Relaxed surfaces of GeSnZr2Te2 (P4/nmm)

Miller indices refer to the conventional cell with roughly a = 4.0 Å, c = 17.3 Å. A slab's termination, or an adsorbate's site, needn't be the most stable one. Unless it was free, the lattice is the bulk crystal's, which may come from another functional.

A (001) slab (2 Ge, 2 Sn, 4 Te and 4 Zr atoms), relaxed in r2SCAN with the first 4 atoms held:
12
Lattice="4.0032 0 0 0 4.0032 0 0 0 30.2954" pbc="T T F"
Zr 3.002 3.002 12.815
Te 1.001 1.001 13.909
Te 3.002 3.002 16.016
Zr 1.001 1.001 17.068
Te 3.002 3.002 7.383
Zr 1.001 1.001 8.605
Ge 3.002 1.001 10.704
Ge 1.001 3.002 10.704
Sn 3.002 1.001 19.415
Sn 1.001 3.002 19.415
Zr 3.002 3.002 21.724
Te 1.001 1.001 22.916
